Relaxed surfaces of Cu2V2O7 (Fdd2)

Miller indices refer to the conventional cell with roughly a = 8.4 Å, b = 20.7 Å, c = 6.4 Å. A slab's termination, or an adsorbate's site, needn't be the most stable one. Unless it was free, the lattice is the bulk crystal's, which may come from another functional.

A (130) slab (16 Cu, 56 O and 16 V atoms), relaxed in r2SCAN with the first 36 atoms held:
88
Lattice="6.3712 0 0 0 16.4729 0 0 0 26.9263" pbc="T T F"
O 3.365 1.77 11.508
V 3.065 15.117 11.543
O 0.947 5.202 11.563
O 3.365 8.634 11.619
V 3.065 11.76 11.583
O 2.54 13.439 11.563
Cu 1.594 1.55 12.238
O 1.772 16.085 12.244
O 6.076 1.377 12.293
Cu 0.001 15.323 12.295
O 4.484 15.231 12.452
V 4.658 2.237 12.608
O 4.916 3.875 12.567
O 0.138 12.163 12.632
O 1.73 3.169 13.235
V 1.472 4.807 13.194
O 3.323 11.354 13.17
O 1.298 8.287 13.35
O 2.891 5.668 13.509
Cu 3.187 8.194 13.507
Cu 4.78 5.494 13.564
O 4.957 7.433 13.558
O 4.133 1.843 14.239
O 5.726 10.079 14.239
V 6.251 11.757 14.219
O 0.179 14.884 14.183
O 0.179 5.274 14.295
V 6.251 8.401 14.259
O 4.957 12.725 14.92
Cu 4.78 14.664 14.914
Cu 3.187 11.963 14.971
O 2.891 14.49 14.969
O 1.298 11.871 15.128
O 1.73 0.516 15.243
O 3.323 8.803 15.308
V 1.472 15.351 15.284
O 0.644 2.691 7.439
O 4.953 14.501 8.058
O 1.385 14.812 8.055
Cu 3.178 14.771 8.332
O 6.031 0.527 8.719
V 0.051 2.249 8.835
V 6.291 15.251 8.821
O 0.186 5.083 8.908
O 3.988 8.779 8.974
O 4.854 3.127 9.259
O 2.948 4.766 9.516
Cu 4.813 4.992 9.462
Cu 3.091 2.79 9.859
V 1.452 5.597 9.923
O 1.661 7.225 9.877
O 1.28 2.441 10.039
O 3.341 15.62 9.982
O 4.9 6.585 10.319
V 4.605 8.277 10.349
O 0.015 14.874 10.45
O 6.127 9.18 10.663
O 4.484 11.536 10.73
Cu 1.641 8.857 10.828
O 1.758 10.793 10.912
Cu 6.241 11.041 11.09
V 4.678 1.445 15.873
O 4.46 4.788 15.87
O 0.061 7.931 15.852
O 4.937 16.267 15.932
Cu 6.263 4.319 15.966
Cu 1.672 2.143 16.237
O 6.133 2.351 16.262
O 1.71 4.085 16.47
O 3.425 1.912 16.878
V 3 8.525 16.921
O 3.207 11.9 16.88
O 1.062 14.789 16.933
V 3.169 5.011 16.979
O 5.881 11.327 17.125
Cu 1.304 11.859 17.078
O 2.865 6.833 17.193
Cu 6.163 9.189 17.265
O 1.646 9.395 17.435
O 4.309 9.366 17.917
V 4.406 11.26 17.94
O 3.654 4.509 18.393
V 1.213 14.28 18.668
O 1.263 12.596 18.765
O 4.433 12.232 19.272
O 2.679 14.81 19.345
Cu 4.418 14.195 19.402
O 6.174 14.753 19.491

A (120) slab (16 Cu, 56 O and 16 V atoms, net moment 1.7 μB), relaxed in r2SCAN with the first 39 atoms held:
88
Lattice="6.3712 0 0 -3.1856 13.3834 0 0 0 28.4236" pbc="T T F"
O 4.484 3.58 12.052
Cu 0.001 3.521 12.224
V 3.065 7.154 12.21
O -1.455 12.484 12.167
Cu 1.594 10.141 12.31
O 1.772 2.785 12.426
O -0.295 9.982 12.399
V -1.713 10.888 12.535
V 4.658 0.139 12.595
O 2.54 5.514 12.565
O 6.076 1.045 12.731
O 1.772 8.242 12.704
Cu 1.594 0.886 12.82
V 3.065 3.873 12.92
Cu 0.001 7.506 12.906
O 1.73 11.926 12.963
O 4.484 7.447 13.078
O 3.365 0.817 13.58
O 0.138 4.477 13.867
O -2.238 10.827 14.212
O 3.323 3.793 14.556
O 0.179 7.453 14.844
O 1.298 0.823 15.346
Cu 3.187 0.764 15.518
V -0.12 4.397 15.503
O 1.73 9.727 15.461
Cu -1.592 7.384 15.604
O 4.957 0.028 15.72
O 2.891 7.225 15.692
V 1.472 8.131 15.828
O -0.646 2.757 15.859
V -1.713 10.766 15.889
O 4.957 5.486 15.997
O -0.295 11.672 16.025
Cu 1.594 11.513 16.114
V -0.12 1.116 16.214
Cu 3.187 4.75 16.199
O -1.455 9.17 16.256
O 1.298 4.69 16.371
O 0.526 10.095 7.395
O 0.804 3.072 7.674
O 0.16 12.82 8.39
O 4.793 1.785 8.786
O 1.224 6.122 8.94
V -0.028 9.986 8.868
Cu -1.577 12.865 8.927
O 2.935 12.68 9.008
V 1.393 2.873 9.134
O -0.537 8.301 9.143
O -1.556 11.008 9.089
V 4.627 0.213 9.216
O 4.874 5.496 9.214
O 2.885 3.846 9.301
Cu 2.994 5.772 9.397
O 1.713 1.197 9.451
Cu 4.772 3.568 9.483
V -0.207 6.627 9.633
Cu 3.053 10.765 9.716
O 1.252 10.401 9.957
O 0.116 3.417 10.281
O 3.308 7.269 10.569
O 4.18 0.214 10.911
O 0.027 6.591 11.279
O 3.397 10.168 11.551
O 3.396 11.514 16.851
O 3.234 1.714 17.139
O 1.015 8.017 17.535
O 0.104 1.031 17.872
O 3.37 4.897 18.128
O 1.294 11.314 18.474
Cu 3.096 10.892 18.678
V 2.996 1.717 18.777
Cu -0.187 2.548 18.984
Cu 1.638 4.757 19.02
O 1.677 2.836 19.169
V 1.518 8.061 19.234
O -1.467 10.683 19.212
O 2.714 0.082 19.313
O -0.281 4.491 19.302
V 4.55 5.296 19.335
O 2.944 9.047 19.434
O 4.394 2.366 19.48
V -0.014 11.721 19.522
O -1.605 6.907 19.566
Cu -1.537 8.802 19.598
O 1.797 6.483 19.743
O 0.267 8.76 20.089
O 0.472 11.55 21.015
